Relaxed structures: P4/mmm MnPt(001) on Pnnm CrB4(101)

2 cells of MnPt(001) on 1 of CrB4(101), with [100] along [010]; the film is strained by −2.7% and −3.5% in the plane and +3.4% along its normal. The learned potential PET-MAD placed the film on the substrate, for up to three pairs of terminations. DFT then relaxed up to 6 Å on each side of the interface, with the rest of the substrate held and the rest of the film rigid, and the same atoms of each slab alone.

The interface (40 B, 10 Cr, 16 Mn and 16 Pt atoms), relaxed in r2SCAN+rVV10:
82
Lattice="5.4516 0 0 0 5.4993 0 0 0 38.4" pbc="T T F"
B 4.511 2.125 6.547
B 3.671 4.875 6.55
B 0.681 2.382 6.714
B 2.052 5.134 6.716
Cr 0 0.33 7.027
Cr 2.732 3.079 7.024
B 3.453 0.982 7.23
B 4.728 3.733 7.229
B 1.755 1.247 7.395
B 0.976 3.998 7.396
B 4.465 0.709 8.797
B 3.715 3.457 8.796
B 0.707 1 8.966
B 2.022 3.751 8.967
Cr 2.728 1.657 9.38
Cr 5.451 4.406 9.381
B 4.739 2.298 9.761
B 3.438 5.049 9.761
B 0.983 2.567 9.911
B 1.743 5.315 9.91
B 3.708 2.036 11.231
B 4.47 4.786 11.231
B 2.009 2.287 11.383
B 0.717 5.036 11.383
Cr 2.726 0.194 11.78
Cr 0 2.944 11.78
B 4.734 0.851 12.177
B 3.443 3.601 12.177
B 0.982 1.102 12.329
B 1.744 3.852 12.329
B 3.697 0.564 13.659
B 4.457 3.318 13.661
B 1.997 0.818 13.81
B 0.704 3.568 13.807
Cr 5.433 1.478 14.208
Cr 2.707 4.228 14.205
B 3.413 2.136 14.586
B 4.716 4.884 14.598
B 1.719 2.393 14.746
B 0.958 5.144 14.752
B 4.427 1.858 16.096
B 3.676 4.6 16.11
B 0.695 2.091 16.254
B 1.966 4.864 16.262
Cr 5.406 0.043 16.598
Cr 2.683 2.797 16.586
B 3.388 0.686 16.922
B 4.682 3.419 17.003
B 0.894 3.685 17.076
B 1.746 0.922 17.185
Mn 3.658 4.685 18.709
Mn 3.612 1.911 18.813
Mn 0.841 2.125 18.774
Mn 0.944 4.851 18.903
Pt 2.253 0.673 20.704
Pt 4.966 0.666 20.67
Pt 2.257 3.412 20.658
Pt 4.969 3.411 20.667
Mn 0.876 2.042 22.553
Mn 3.604 2.052 22.572
Mn 0.87 4.783 22.559
Mn 3.6 4.797 22.558
Pt 2.236 0.669 24.426
Pt 4.962 0.669 24.426
Pt 2.236 3.419 24.426
Pt 4.962 3.419 24.426
Mn 0.873 2.044 26.313
Mn 3.599 2.044 26.313
Mn 0.873 4.794 26.313
Mn 3.599 4.794 26.313
Pt 2.236 0.669 28.2
Pt 4.962 0.669 28.2
Pt 2.236 3.419 28.2
Pt 4.962 3.419 28.2
Mn 0.873 2.044 30.086
Mn 3.599 2.044 30.086
Mn 0.873 4.794 30.086
Mn 3.599 4.794 30.086
Pt 2.236 0.669 31.973
Pt 4.962 0.669 31.973
Pt 2.236 3.419 31.973
Pt 4.962 3.419 31.973

The slab of Pnnm CrB4(101) alone (40 B and 10 Cr atoms), relaxed in r2SCAN+rVV10:
50
Lattice="5.4516 0 0 0 5.4993 0 0 0 24" pbc="T T F"
B 4.511 2.125 6.764
B 3.671 4.875 6.767
B 0.681 2.382 6.932
B 2.052 5.134 6.934
Cr 0 0.33 7.245
Cr 2.732 3.079 7.242
B 3.453 0.982 7.447
B 4.728 3.733 7.446
B 1.755 1.247 7.612
B 0.976 3.998 7.613
B 4.465 0.709 9.014
B 3.715 3.457 9.013
B 0.707 1 9.183
B 2.022 3.751 9.185
Cr 2.728 1.657 9.598
Cr 5.451 4.406 9.598
B 4.739 2.298 9.979
B 3.438 5.049 9.978
B 0.983 2.567 10.128
B 1.743 5.315 10.128
B 3.708 2.036 11.449
B 4.47 4.786 11.449
B 2.009 2.287 11.6
B 0.717 5.036 11.6
Cr 2.726 0.194 11.997
Cr 0 2.944 11.997
B 4.734 0.851 12.395
B 3.443 3.601 12.395
B 0.982 1.102 12.546
B 1.744 3.852 12.546
B 3.707 0.574 13.89
B 4.47 3.324 13.89
B 2.009 0.829 14.036
B 0.716 3.578 14.036
Cr 0.002 1.487 14.402
Cr 2.724 4.237 14.402
B 3.439 2.145 14.813
B 4.738 4.894 14.813
B 1.739 2.414 14.981
B 0.987 5.164 14.981
B 4.479 1.865 16.411
B 3.698 4.614 16.41
B 0.712 2.118 16.571
B 2.013 4.867 16.571
Cr 0.007 0.017 16.77
Cr 2.719 2.766 16.77
B 3.383 0.732 17.106
B 4.794 3.482 17.107
B 1.778 0.987 17.3
B 0.948 3.737 17.3

The strained slab of P4/mmm MnPt(001) alone (16 Mn and 16 Pt atoms), relaxed in r2SCAN+rVV10:
32
Lattice="5.4516 0 0 0 5.4993 0 0 0 26.88" pbc="T T F"
Mn 0.756 2.066 6.867
Mn 3.482 2.066 6.867
Mn 0.756 4.816 6.867
Mn 3.482 4.816 6.867
Pt 2.119 0.691 8.717
Pt 4.845 0.691 8.717
Pt 2.119 3.441 8.717
Pt 4.845 3.441 8.717
Mn 0.756 2.066 10.624
Mn 3.482 2.066 10.624
Mn 0.756 4.816 10.624
Mn 3.482 4.816 10.624
Pt 2.119 0.691 12.497
Pt 4.845 0.691 12.497
Pt 2.119 3.441 12.497
Pt 4.845 3.441 12.497
Mn 0.756 2.066 14.383
Mn 3.482 2.066 14.383
Mn 0.756 4.816 14.383
Mn 3.482 4.816 14.383
Pt 2.119 0.691 16.27
Pt 4.845 0.691 16.27
Pt 2.119 3.441 16.27
Pt 4.845 3.441 16.27
Mn 0.756 2.066 18.157
Mn 3.482 2.066 18.157
Mn 0.756 4.816 18.157
Mn 3.482 4.816 18.157
Pt 2.119 0.691 20.044
Pt 4.845 0.691 20.044
Pt 2.119 3.441 20.044
Pt 4.845 3.441 20.044
